Relaxed crystal structures

Sc2S3 (P21/m), relaxed in r2SCAN+rVV10:
{"group": "P2_1/m", "cell": {"a": 11.109, "b": 3.719, "c": 10.374, "beta": 89.31}, "sites": [["Sc", "2e", 0.4031, 0.25, 0.1326], ["Sc", "2e", 0.7746, 0.25, 0.1135], ["Sc", "2e", 0.5951, 0.75, 0.3808], ["Sc", "2e", 0.9414, 0.75, 0.3722], ["S", "2e", 0.2604, 0.75, 0.126], ["S", "2e", 0.5836, 0.75, 0.1243], ["S", "2e", 0.9155, 0.75, 0.1271], ["S", "2e", 0.4345, 0.25, 0.376], ["S", "2e", 0.7528, 0.25, 0.3662], ["S", "2e", 0.0858, 0.25, 0.3854]]}

Sc4Se3S3 (P21/m), relaxed in r2SCAN+rVV10:
{"group": "P2_1/m", "cell": {"a": 11.503, "b": 3.767, "c": 10.449, "beta": 89.7}, "sites": [["Sc", "2e", 0.412, 0.25, 0.1328], ["Sc", "2e", 0.7628, 0.25, 0.1171], ["Sc", "2e", 0.5952, 0.75, 0.3839], ["Sc", "2e", 0.9315, 0.75, 0.3742], ["Se", "2e", 0.2613, 0.75, 0.1343], ["S", "2e", 0.5829, 0.75, 0.1254], ["Se", "2e", 0.9127, 0.75, 0.12], ["S", "2e", 0.4417, 0.25, 0.3759], ["S", "2e", 0.7483, 0.25, 0.3688], ["Se", "2e", 0.0861, 0.25, 0.3748]]}

Sc2S3 (Cm), relaxed in r2SCAN+rVV10:
{"group": "Cm", "cell": {"a": 6.406, "b": 11.058, "c": 14.858, "beta": 90}, "sites": [["Sc", "2a", 0, 0, 0], ["Sc", "2a", -0.0047, 0, 0.2233], ["Sc", "4b", -0.0038, 0.3335, 0.2071], ["Sc", "2a", 0.3326, 0, 0.4081], ["Sc", "2a", 0.6675, 0, 0.6141], ["Sc", "4b", 0.6634, 0.3331, 0.6141], ["Sc", "4b", -0.0028, 0.3341, 0.8341], ["S", "2a", 0.3159, 0, 0.1168], ["S", "4b", 0.3374, 0.3403, 0.1189], ["S", "2a", 0.6497, 0, 0.312], ["S", "4b", 0.6754, 0.3339, 0.314], ["S", "2a", 0.0054, 0, 0.5199], ["S", "4b", -0.0059, 0.3373, 0.5199], ["S", "2a", 0.3418, 0, 0.7155], ["S", "4b", 0.3275, 0.3289, 0.7147], ["S", "2a", 0.6609, 0, 0.916], ["S", "4b", 0.6668, 0.3305, 0.9157]]}

Sc2S3 (P21/m), relaxed in r2SCAN+rVV10:
{"group": "P2_1/m", "cell": {"a": 6.357, "b": 11.176, "c": 12.03, "beta": 99.92}, "sites": [["Sc", "2e", 0.2557, 0.25, 0.0269], ["Sc", "4f", 0.3283, 0.5795, 0.2342], ["Sc", "2e", 0.8381, 0.75, 0.254], ["Sc", "4f", 0.8286, 0.0885, 0.236], ["Sc", "4f", 0.7443, 0.5879, 0.5084], ["S", "2e", 0.6314, 0.25, 0.1251], ["S", "4f", 0.6352, 0.5919, 0.128], ["S", "2e", 0.1156, 0.75, 0.1299], ["S", "4f", 0.1227, 0.0777, 0.1244], ["S", "2e", 0.0345, 0.25, 0.376], ["S", "4f", 0.0381, 0.5758, 0.3735], ["S", "2e", 0.5445, 0.75, 0.378], ["S", "4f", 0.5447, 0.067, 0.3742]]}

Sc2S3 (P21/m), relaxed in r2SCAN+rVV10:
{"group": "P2_1/m", "cell": {"a": 6.377, "b": 11.06, "c": 20.926, "beta": 95.79}, "sites": [["Sc", "2e", 0.2453, 0.25, 0.0149], ["Sc", "4f", 0.2944, 0.5816, 0.1349], ["Sc", "2e", 0.7856, 0.75, 0.1465], ["Sc", "4f", 0.7891, 0.0865, 0.1324], ["Sc", "2e", 0.6731, 0.25, 0.2834], ["Sc", "2e", 0.1811, 0.75, 0.2851], ["Sc", "4f", 0.1958, 0.0825, 0.2838], ["Sc", "2e", 0.0573, 0.25, 0.4281], ["Sc", "4f", 0.0584, 0.582, 0.4277], ["Sc", "2e", 0.5614, 0.75, 0.4291], ["S", "2e", 0.6146, 0.25, 0.0685], ["S", "4f", 0.6133, 0.5907, 0.0728], ["S", "2e", 0.0867, 0.75, 0.0743], ["S", "4f", 0.1011, 0.0788, 0.072], ["S", "2e", 0.9793, 0.25, 0.2137], ["S", "4f", 0.9957, 0.5806, 0.2135], ["S", "2e", 0.4687, 0.75, 0.2104], ["S", "4f", 0.4964, 0.0802, 0.2146], ["S", "2e", 0.3693, 0.25, 0.353], ["S", "4f", 0.361, 0.5885, 0.3566], ["S", "2e", 0.8714, 0.75, 0.359], ["S", "4f", 0.8887, 0.0878, 0.3551], ["S", "2e", 0.7529, 0.25, 0.5029], ["S", "4f", 0.7576, 0.5872, 0.4994]]}

Sc14Se6S15 (P21/m), relaxed in r2SCAN+rVV10:
{"group": "P2_1/m", "cell": {"a": 6.451, "b": 11.175, "c": 21.264, "beta": 95.8}, "sites": [["Sc", "2e", 0.2446, 0.25, 0.0123], ["Sc", "4f", 0.2992, 0.5805, 0.1451], ["Sc", "2e", 0.7879, 0.75, 0.1522], ["Sc", "4f", 0.7932, 0.087, 0.1422], ["Sc", "2e", 0.6736, 0.25, 0.289], ["Sc", "2e", 0.1829, 0.75, 0.2892], ["Sc", "4f", 0.1973, 0.0826, 0.2888], ["Sc", "2e", 0.0576, 0.25, 0.43], ["Sc", "4f", 0.0592, 0.5827, 0.4293], ["Sc", "2e", 0.5626, 0.75, 0.4304], ["Se", "2e", 0.6182, 0.25, 0.071], ["Se", "4f", 0.6097, 0.587, 0.0746], ["Se", "2e", 0.0966, 0.75, 0.0767], ["Se", "4f", 0.1015, 0.0772, 0.0745], ["S", "2e", 0.9796, 0.25, 0.2205], ["S", "4f", 0.9979, 0.581, 0.2194], ["S", "2e", 0.473, 0.75, 0.2166], ["S", "4f", 0.4977, 0.0815, 0.2215], ["S", "2e", 0.3684, 0.25, 0.3563], ["S", "4f", 0.3597, 0.5893, 0.3597], ["S", "2e", 0.8739, 0.75, 0.362], ["S", "4f", 0.8922, 0.0883, 0.3584], ["S", "2e", 0.7532, 0.25, 0.5029], ["S", "4f", 0.7597, 0.5879, 0.499]]}
